Relaxed surfaces of MnTi4Cu3Cd2 (P4mm)

Miller indices refer to the conventional cell with roughly a = 3.0 Å, c = 16.8 Å. A slab's termination, or an adsorbate's site, needn't be the most stable one. Unless it was free, the lattice is the bulk crystal's, which may come from another functional.

A (001) slab (2 Cd, 3 Cu, 1 Mn and 4 Ti atoms), relaxed in r2SCAN with the first 4 atoms held:
10
Lattice="3.025 0 0 0 3.025 0 0 0 29.0565" pbc="T T F"
Mn 0 0 11.974
Ti 1.512 1.512 13.388
Cu 0 0 14.976
Ti 1.512 1.512 16.631
Cd 1.512 1.512 7.321
Cu 0 0 9.003
Ti 1.512 1.512 10.586
Ti 0 0 18.45
Cu 1.512 1.512 20.084
Cd 0 0 21.811
